Relaxed structures from a DFT study of Sb on Rh's site at the 1/2⟨110⟩ 60° dislocation in Rh (Fm-3m)

They can include metastable forms and reference structures, such as a clean host or a free molecule. Learned potentials proposed many of the starting structures, and made any amorphous part.

The defect in the dipole's cell (Rh629Sb), relaxed in PBEsol with the first 420 atoms held:
630
Lattice="40.6923 0 -0.6684 1.2043 26.2167 0.6924 0 0 8.0214" pbc="T T T"
Rh 19.523 1.009 -0.283
Rh 39.639 9.877 -0.299
Rh 29.058 0.848 -0.168
Rh 24.29 0.858 -0.246
Rh 25.884 3.016 -0.175
Rh 21.156 3.115 -0.21
Rh 22.783 5.244 -0.15
Rh 38.204 7.618 -0.202
Rh 35.098 9.699 -0.171
Rh 36.579 11.949 -0.233
Rh 33.828 0.95 -0.06
Rh 30.61 3.037 -0.112
Rh 35.337 3.162 -0.056
Rh 27.461 5.187 -0.125
Rh 32.133 5.243 -0.098
Rh 36.815 5.379 -0.078
Rh 33.62 7.463 -0.122
Rh 38.6 1.124 0.007
Rh 40.088 3.338 0.003
Rh 2.021 7.829 0.24
Rh 33.509 24.956 0.602
Rh 0.868 5.543 0.703
Rh 35.343 20.712 0.672
Rh 36.815 22.917 0.705
Rh 38.303 25.131 0.701
Rh 2.701 1.299 0.774
Rh 40.088 20.876 0.786
Rh 41.566 23.092 0.764
Rh 7.524 1.367 0.937
Rh 4.237 3.482 0.891
Rh 40.325 14.306 0.942
Rh 38.699 18.637 0.91
Rh 17.13 1.117 1.041
Rh 12.33 1.321 1.006
Rh 9.119 3.534 1.036
Rh 40.47 7.722 1.049
Rh 38.845 12.043 1.031
Rh 37.264 16.377 1.008
Rh 26.672 0.838 1.121
Rh 21.91 0.917 1.071
Rh 23.523 3.05 1.142
Rh 18.78 3.206 1.115
Rh 13.991 3.427 1.091
Rh 5.761 5.64 1.101
Rh 37.373 9.78 1.11
Rh 35.793 14.118 1.095
Rh 31.446 0.884 1.229
Rh 28.246 3.013 1.191
Rh 25.124 5.201 1.198
Rh 29.797 5.202 1.227
Rh 20.435 5.313 1.179
Rh 34.471 5.305 1.249
Rh 15.682 5.508 1.171
Rh 10.679 5.668 1.161
Rh 31.317 7.41 1.23
Rh 35.918 7.533 1.186
Rh 13.092 7.872 1.235
Rh 32.817 9.634 1.207
Rh 34.31 11.87 1.167
Rh 36.211 1.033 1.312
Rh 32.972 3.09 1.255
Rh 37.709 3.246 1.306
Rh 39.172 5.462 1.281
Rh 8.712 7.89 1.279
Rh 14.644 9.988 1.295
Rh 10.167 10.113 1.344
Rh 4.257 7.856 1.431
Rh 5.706 10.07 1.444
Rh 7.198 12.293 1.428
Rh 11.697 12.292 1.371
Rh 13.247 14.443 1.402
Rh 8.709 14.504 1.432
Rh 2.382 25.305 1.436
Rh 2.685 12.212 1.54
Rh 4.172 14.444 1.496
Rh 1.112 16.556 1.548
Rh 5.676 16.668 1.478
Rh 10.244 16.691 1.451
Rh 2.59 18.792 1.498
Rh 7.199 18.879 1.478
Rh 11.812 18.861 1.483
Rh 4.077 21.012 1.474
Rh 13.427 21.012 1.526
Rh 8.749 21.069 1.501
Rh 5.6 23.218 1.488
Rh 7.151 25.407 1.544
Rh 1.209 9.975 1.613
Rh 15.054 23.141 1.586
Rh 10.326 23.24 1.551
Rh 11.919 25.398 1.622
Rh 16.687 25.248 1.658
Rh 31.1 24.913 1.846
Rh 34.413 22.821 1.972
Rh 35.906 25.035 1.999
Rh 0.304 1.219 2.051
Rh 1.797 3.434 2.077
Rh 37.731 20.793 2.1
Rh 39.194 23.009 2.075
Rh 40.692 25.222 2.07
Rh 5.11 1.342 2.204
Rh 40.986 18.722 2.196
Rh 9.931 1.367 2.315
Rh 6.673 3.512 2.323
Rh 3.327 5.594 2.303
Rh 41.111 12.137 2.288
Rh 39.531 16.474 2.272
Rh 36.434 18.532 2.334
Rh 24.29 0.858 2.428
Rh 19.523 1.009 2.391
Rh 14.732 1.227 2.363
Rh 16.392 3.313 2.441
Rh 11.568 3.517 2.406
Rh 39.639 9.877 2.374
Rh 36.579 11.949 2.441
Rh 38.059 14.212 2.351
Rh 35.003 16.28 2.438
Rh 29.058 0.848 2.506
Rh 25.884 3.016 2.499
Rh 21.156 3.115 2.464
Rh 22.783 5.244 2.524
Rh 27.461 5.187 2.549
Rh 18.073 5.403 2.511
Rh 13.223 5.612 2.504
Rh 8.193 5.663 2.482
Rh 38.204 7.618 2.472
Rh 35.098 9.699 2.502
Rh 33.828 0.95 2.613
Rh 30.61 3.037 2.562
Rh 35.337 3.162 2.617
Rh 32.133 5.243 2.576
Rh 36.815 5.379 2.596
Rh 33.62 7.463 2.552
Rh 15.296 7.746 2.563
Rh 10.905 7.923 2.589
Rh 38.6 1.124 2.681
Rh 40.088 3.338 2.677
Rh 6.492 7.859 2.666
Rh 7.936 10.096 2.723
Rh 12.404 10.082 2.652
Rh 9.446 12.31 2.731
Rh 4.946 12.263 2.812
Rh 6.442 14.485 2.795
Rh 10.978 14.492 2.751
Rh 3.393 16.621 2.843
Rh 7.96 16.694 2.798
Rh 12.528 16.655 2.783
Rh 4.893 18.845 2.82
Rh 9.506 18.885 2.816
Rh 1.739 20.95 2.801
Rh 6.413 21.054 2.822
Rh 3.238 23.165 2.794
Rh 4.764 25.371 2.82
Rh 2.021 7.829 2.913
Rh 3.464 10.04 2.855
Rh 1.901 14.385 2.884
Rh 11.086 21.055 2.852
Rh 7.963 23.243 2.859
Rh 12.687 23.206 2.908
Rh 9.538 25.418 2.928
Rh 14.3 25.339 2.979
Rh 35.343 20.712 3.346
Rh 33.509 24.956 3.276
Rh 2.701 1.299 3.447
Rh 0.868 5.543 3.376
Rh 36.815 22.917 3.379
Rh 41.566 23.092 3.438
Rh 38.303 25.131 3.375
Rh 40.088 20.876 3.459
Rh 7.524 1.367 3.611
Rh 4.237 3.482 3.565
Rh 40.325 14.306 3.616
Rh 38.699 18.637 3.584
Rh 21.91 0.917 3.744
Rh 17.13 1.117 3.714
Rh 12.33 1.321 3.679
Rh 9.119 3.534 3.71
Rh 40.47 7.722 3.722
Rh 38.845 12.043 3.705
Rh 37.264 16.377 3.682
Rh 26.672 0.838 3.795
Rh 23.523 3.05 3.816
Rh 18.78 3.206 3.788
Rh 13.991 3.427 3.765
Rh 15.682 5.508 3.845
Rh 5.761 5.64 3.775
Rh 10.679 5.668 3.835
Rh 37.373 9.78 3.784
Rh 34.31 11.87 3.84
Rh 35.793 14.118 3.769
Rh 31.446 0.884 3.903
Rh 28.247 3.013 3.864
Rh 32.972 3.09 3.929
Rh 25.124 5.201 3.871
Rh 29.797 5.202 3.901
Rh 20.435 5.313 3.852
Rh 34.471 5.305 3.923
Rh 31.317 7.41 3.904
Rh 35.918 7.533 3.86
Rh 13.092 7.872 3.909
Rh 32.817 9.634 3.881
Rh 36.211 1.033 3.985
Rh 37.709 3.246 3.98
Rh 39.172 5.462 3.955
Rh 8.712 7.89 3.953
Rh 14.644 9.988 3.969
Rh 10.167 10.113 4.018
Rh 11.697 12.292 4.044
Rh 4.257 7.856 4.105
Rh 5.706 10.07 4.117
Rh 7.198 12.293 4.102
Rh 13.247 14.443 4.076
Rh 8.709 14.504 4.106
Rh 10.244 16.691 4.125
Rh 4.077 21.012 4.148
Rh 2.382 25.305 4.11
Rh 2.685 12.212 4.213
Rh 4.172 14.444 4.17
Rh 1.112 16.556 4.222
Rh 5.676 16.668 4.152
Rh 2.59 18.792 4.172
Rh 7.199 18.879 4.152
Rh 11.812 18.861 4.156
Rh 13.427 21.012 4.2
Rh 8.749 21.069 4.175
Rh 5.6 23.218 4.161
Rh 10.326 23.24 4.225
Rh 7.151 25.407 4.217
Rh 1.209 9.975 4.286
Rh 15.054 23.141 4.26
Rh 16.687 25.248 4.332
Rh 11.919 25.398 4.295
Rh 31.1 24.913 4.519
Rh 34.413 22.821 4.646
Rh 0.304 1.219 4.725
Rh 39.194 23.009 4.749
Rh 35.906 25.035 4.672
Rh 40.692 25.222 4.744
Rh 1.797 3.434 4.751
Rh 37.731 20.793 4.774
Rh 5.11 1.342 4.877
Rh 39.531 16.474 4.946
Rh 40.986 18.722 4.87
Rh 14.732 1.227 5.036
Rh 9.931 1.367 4.989
Rh 6.672 3.512 4.996
Rh 3.327 5.594 4.977
Rh 39.639 9.877 5.048
Rh 41.111 12.137 4.962
Rh 38.059 14.212 5.025
Rh 36.434 18.532 5.008
Rh 24.29 0.858 5.102
Rh 19.523 1.009 5.065
Rh 21.156 3.115 5.138
Rh 16.392 3.313 5.115
Rh 11.568 3.517 5.079
Rh 38.204 7.618 5.146
Rh 36.579 11.949 5.114
Rh 35.003 16.28 5.112
Rh 29.058 0.848 5.18
Rh 25.884 3.016 5.173
Rh 30.61 3.037 5.236
Rh 22.783 5.244 5.198
Rh 27.461 5.187 5.223
Rh 32.133 5.243 5.25
Rh 18.073 5.403 5.184
Rh 13.223 5.612 5.177
Rh 8.193 5.663 5.156
Rh 33.62 7.463 5.226
Rh 15.296 7.746 5.237
Rh 35.098 9.699 5.176
Rh 33.828 0.95 5.287
Rh 35.337 3.162 5.291
Rh 40.088 3.338 5.35
Rh 36.815 5.379 5.27
Rh 6.492 7.859 5.34
Rh 10.905 7.923 5.263
Rh 12.404 10.082 5.325
Rh 38.6 1.124 5.354
Rh 7.936 10.096 5.397
Rh 9.446 12.31 5.404
Rh 10.978 14.492 5.425
Rh 3.464 10.04 5.529
Rh 4.946 12.263 5.486
Rh 6.442 14.485 5.469
Rh 3.393 16.621 5.517
Rh 7.96 16.694 5.472
Rh 12.528 16.655 5.456
Rh 4.893 18.845 5.494
Rh 9.506 18.885 5.49
Rh 1.739 20.95 5.475
Rh 6.413 21.054 5.496
Rh 11.086 21.055 5.526
Rh 3.238 23.165 5.468
Rh 7.963 23.243 5.533
Rh 4.764 25.371 5.494
Rh 2.021 7.829 5.587
Rh 1.901 14.385 5.557
Rh 12.687 23.206 5.582
Rh 9.538 25.418 5.602
Rh 14.3 25.339 5.653
Rh 33.509 24.956 5.95
Rh 0.868 5.543 6.05
Rh 35.343 20.712 6.02
Rh 38.303 25.131 6.049
Rh 2.701 1.299 6.121
Rh 40.088 20.876 6.133
Rh 36.815 22.917 6.052
Rh 41.566 23.092 6.112
Rh 4.237 3.482 6.239
Rh 7.524 1.367 6.284
Rh 40.325 14.306 6.29
Rh 38.699 18.637 6.258
Rh 21.91 0.917 6.418
Rh 17.13 1.117 6.388
Rh 12.33 1.321 6.353
Rh 13.991 3.427 6.438
Rh 9.119 3.534 6.383
Rh 5.761 5.64 6.449
Rh 40.47 7.722 6.396
Rh 38.845 12.043 6.378
Rh 35.793 14.118 6.442
Rh 37.264 16.377 6.356
Rh 26.672 0.838 6.469
Rh 23.523 3.05 6.489
Rh 28.247 3.013 6.538
Rh 18.78 3.206 6.462
Rh 25.124 5.201 6.545
Rh 20.435 5.313 6.526
Rh 15.682 5.508 6.518
Rh 10.679 5.668 6.509
Rh 35.918 7.533 6.533
Rh 37.373 9.78 6.457
Rh 34.31 11.87 6.514
Rh 31.446 0.884 6.576
Rh 32.972 3.09 6.603
Rh 29.797 5.202 6.575
Rh 34.471 5.305 6.596
Rh 39.172 5.462 6.629
Rh 31.317 7.41 6.577
Rh 8.712 7.89 6.627
Rh 13.092 7.872 6.583
Rh 32.817 9.634 6.554
Rh 14.644 9.988 6.643
Rh 36.211 1.033 6.659
Rh 37.709 3.246 6.654
Rh 10.167 10.113 6.691
Rh 11.697 12.292 6.718
Rh 4.257 7.856 6.778
Rh 5.706 10.071 6.791
Rh 7.198 12.293 6.775
Rh 4.172 14.444 6.843
Rh 13.247 14.443 6.75
Rh 8.709 14.504 6.78
Rh 5.676 16.668 6.826
Rh 10.244 16.691 6.799
Rh 2.59 18.792 6.846
Rh 7.199 18.879 6.826
Rh 11.812 18.861 6.83
Rh 4.077 21.012 6.821
Rh 8.749 21.069 6.848
Rh 5.6 23.218 6.835
Rh 2.382 25.305 6.784
Rh 2.685 12.212 6.887
Rh 1.112 16.556 6.895
Rh 13.427 21.012 6.874
Rh 15.054 23.141 6.934
Rh 10.326 23.24 6.898
Rh 7.151 25.407 6.891
Rh 1.209 9.975 6.96
Rh 16.687 25.248 7.006
Rh 11.919 25.398 6.969
Rh 31.1 24.913 7.193
Rh 34.413 22.821 7.319
Rh 35.906 25.035 7.346
Rh 0.304 1.219 7.398
Rh 1.797 3.434 7.424
Rh 37.731 20.793 7.447
Rh 39.194 23.009 7.422
Rh 40.692 25.222 7.417
Rh 40.986 18.722 7.544
Rh 5.11 1.342 7.551
Rh 41.111 12.137 7.635
Rh 39.531 16.474 7.62
Rh 14.732 1.227 7.71
Rh 9.931 1.367 7.662
Rh 6.672 3.512 7.67
Rh 3.327 5.594 7.651
Rh 38.059 14.212 7.698
Rh 36.434 18.532 7.681
Rh 16.392 3.313 7.788
Rh 11.568 3.517 7.753
Rh 8.193 5.663 7.829
Rh 35.003 16.28 7.785
Rh 18.073 5.403 7.858
Rh 13.223 5.612 7.851
Rh 15.296 7.746 7.911
Rh 10.905 7.924 7.936
Rh 6.492 7.859 8.014
Rh 12.404 10.082 7.999
Rh 7.936 10.096 8.07
Rh 9.446 12.31 8.078
Rh 6.442 14.485 8.143
Rh 10.978 14.492 8.1
Rh 7.96 16.694 8.146
Rh 12.528 16.655 8.131
Rh 1.739 20.95 8.149
Rh 3.238 23.165 8.142
Rh 3.464 10.04 8.202
Rh 4.946 12.263 8.16
Rh 1.901 14.385 8.232
Rh 3.393 16.621 8.191
Rh 4.893 18.845 8.168
Rh 9.506 18.885 8.164
Rh 6.413 21.054 8.171
Rh 11.086 21.055 8.2
Rh 7.963 23.243 8.207
Rh 4.764 25.371 8.168
Rh 12.687 23.206 8.256
Rh 14.3 25.339 8.327
Rh 9.538 25.418 8.276
Rh 33.528 14.042 -0.164
Rh 24.398 7.392 -0.108
Rh 29.012 7.375 -0.103
Rh 19.804 7.521 -0.113
Rh 25.969 9.556 -0.079
Rh 30.536 9.585 -0.103
Rh 21.405 9.657 -0.066
Rh 27.504 11.748 -0.059
Rh 32.041 11.81 -0.121
Rh 29.017 13.961 -0.052
Rh 22.964 11.8 -0.028
Rh 24.524 13.926 0.015
Rh 26.073 16.142 0.047
Rh 21.541 16.28 0.102
Rh 27.516 18.361 0.102
Rh 23.106 18.451 0.174
Rh 25.525 20.605 0.224
Rh 30.448 20.616 0.273
Rh 27.095 22.725 0.341
Rh 22.214 22.843 0.286
Rh 23.88 24.941 0.371
Rh 28.688 24.891 0.439
Rh 31.972 22.773 0.482
Rh 34.193 18.426 1.138
Rh 22.096 7.444 1.226
Rh 26.706 7.368 1.234
Rh 17.535 7.624 1.224
Rh 28.254 9.557 1.249
Rh 31.271 13.989 1.235
Rh 32.75 16.214 1.197
Rh 23.682 9.591 1.266
Rh 19.139 9.756 1.275
Rh 25.24 11.74 1.3
Rh 29.772 11.767 1.252
Rh 20.701 11.894 1.317
Rh 16.196 12.116 1.34
Rh 26.771 13.939 1.321
Rh 28.296 16.157 1.331
Rh 22.262 14.034 1.359
Rh 17.761 14.251 1.382
Rh 23.806 16.184 1.421
Rh 19.306 16.391 1.44
Rh 14.803 16.589 1.444
Rh 29.729 18.401 1.388
Rh 25.312 18.338 1.462
Rh 20.899 18.512 1.498
Rh 16.399 18.733 1.49
Rh 18.137 20.855 1.54
Rh 28.013 20.591 1.57
Rh 22.99 20.681 1.562
Rh 24.646 22.754 1.647
Rh 19.815 22.947 1.61
Rh 32.882 20.661 1.742
Rh 29.535 22.743 1.726
Rh 26.281 24.892 1.735
Rh 21.475 25.035 1.688
Rh 33.528 14.041 2.51
Rh 24.399 7.39 2.566
Rh 29.013 7.375 2.571
Rh 19.805 7.523 2.56
Rh 25.968 9.56 2.596
Rh 30.536 9.586 2.571
Rh 21.405 9.664 2.606
Rh 16.886 9.868 2.619
Rh 27.51 11.744 2.614
Rh 22.966 11.809 2.644
Rh 32.04 11.81 2.553
Rh 29.022 13.953 2.619
Rh 30.51 16.182 2.606
Rh 31.96 18.399 2.621
Rh 18.446 12.001 2.665
Rh 13.948 12.222 2.691
Rh 24.521 13.956 2.674
Rh 20.011 14.14 2.708
Rh 15.508 14.359 2.73
Rh 26.054 16.14 2.704
Rh 21.562 16.276 2.757
Rh 17.07 16.498 2.777
Rh 23.114 18.408 2.82
Rh 27.508 18.359 2.773
Rh 18.664 18.638 2.83
Rh 14.112 18.809 2.824
Rh 25.517 20.594 2.892
Rh 30.449 20.616 2.947
Rh 20.529 20.755 2.882
Rh 15.775 20.944 2.872
Rh 17.429 23.051 2.936
Rh 27.091 22.722 3.015
Rh 22.219 22.841 2.96
Rh 23.879 24.942 3.044
Rh 19.078 25.141 3.01
Rh 28.686 24.89 3.113
Rh 31.972 22.773 3.156
Rh 34.193 18.426 3.812
Rh 22.096 7.444 3.899
Rh 26.705 7.369 3.906
Rh 17.534 7.624 3.897
Rh 23.682 9.592 3.939
Rh 28.254 9.557 3.925
Rh 19.138 9.755 3.947
Rh 29.772 11.767 3.928
Rh 31.27 13.989 3.911
Rh 32.75 16.214 3.868
Rh 25.242 11.739 3.959
Rh 20.7 11.893 3.993
Rh 16.196 12.116 4.014
Rh 26.774 13.937 3.982
Rh 22.262 14.032 4.028
Rh 23.811 16.175 4.047
Rh 28.297 16.156 3.99
Rh 17.76 14.25 4.057
Rh 19.308 16.389 4.102
Rh 14.803 16.589 4.115
Rh 25.31 18.338 4.142
Rh 29.727 18.4 4.06
Rh 20.905 18.511 4.158
Rh 16.399 18.733 4.166
Rh 28.013 20.592 4.242
Rh 22.982 20.68 4.218
Rh 18.136 20.855 4.215
Rh 24.642 22.755 4.319
Rh 19.815 22.947 4.284
Rh 32.883 20.661 4.416
Rh 29.536 22.743 4.4
Rh 26.28 24.891 4.409
Rh 21.475 25.035 4.361
Rh 24.398 7.392 5.24
Rh 29.012 7.375 5.245
Rh 19.804 7.521 5.234
Rh 30.536 9.585 5.245
Rh 32.041 11.81 5.227
Rh 33.528 14.042 5.184
Rh 25.969 9.556 5.271
Rh 21.404 9.658 5.278
Rh 16.885 9.866 5.293
Rh 27.504 11.748 5.289
Rh 22.965 11.799 5.315
Rh 18.443 12 5.338
Rh 24.529 13.916 5.322
Rh 29.017 13.961 5.295
Rh 30.515 16.184 5.281
Rh 31.959 18.4 5.295
Rh 13.948 12.222 5.364
Rh 20.007 14.133 5.382
Rh 15.508 14.359 5.404
Rh 26.075 16.137 5.357
Rh 21.541 16.273 5.416
Rh 27.513 18.361 5.444
Rh 17.064 16.499 5.451
Rh 23.113 18.442 5.485
Rh 18.671 18.632 5.502
Rh 14.112 18.808 5.498
Rh 15.774 20.944 5.546
Rh 25.522 20.608 5.558
Rh 30.448 20.615 5.621
Rh 20.53 20.751 5.555
Rh 22.213 22.843 5.636
Rh 17.429 23.051 5.61
Rh 27.094 22.726 5.689
Rh 23.879 24.941 5.719
Rh 19.078 25.141 5.684
Rh 31.972 22.773 5.83
Rh 28.687 24.89 5.786
Rh 32.75 16.214 6.543
Rh 34.192 18.426 6.486
Rh 22.096 7.444 6.573
Rh 26.706 7.368 6.581
Rh 17.535 7.624 6.571
Rh 23.683 9.595 6.613
Rh 28.253 9.558 6.598
Rh 19.139 9.756 6.622
Rh 25.236 11.749 6.642
Rh 29.771 11.769 6.601
Rh 31.269 13.99 6.584
Rh 20.692 11.874 6.665
Rh 16.197 12.116 6.688
Rh 26.769 13.941 6.664
Rh 22.245 13.992 6.702
Rh 17.762 14.253 6.73
Sb 23.81 16.173 6.743
Rh 28.286 16.159 6.674
Rh 29.726 18.397 6.734
Rh 19.317 16.386 6.781
Rh 14.803 16.589 6.791
Rh 25.332 18.379 6.818
Rh 20.91 18.511 6.838
Rh 16.401 18.733 6.838
Rh 28.012 20.593 6.916
Rh 23 20.67 6.897
Rh 18.137 20.854 6.888
Rh 24.644 22.752 6.994
Rh 19.816 22.945 6.958
Rh 21.475 25.034 7.035
Rh 32.882 20.661 7.089
Rh 29.537 22.744 7.074
Rh 26.282 24.891 7.083
Rh 16.886 9.867 7.966
Rh 18.444 12.001 8.014
Rh 13.948 12.222 8.038
Rh 30.516 16.183 7.951
Rh 31.959 18.401 7.969
Rh 20.008 14.135 8.056
Rh 15.509 14.358 8.077
Rh 17.064 16.499 8.123
Rh 18.67 18.632 8.176
Rh 14.112 18.808 8.172
Rh 20.532 20.75 8.23
Rh 15.774 20.944 8.22
Rh 17.429 23.051 8.284
Rh 19.078 25.141 8.357
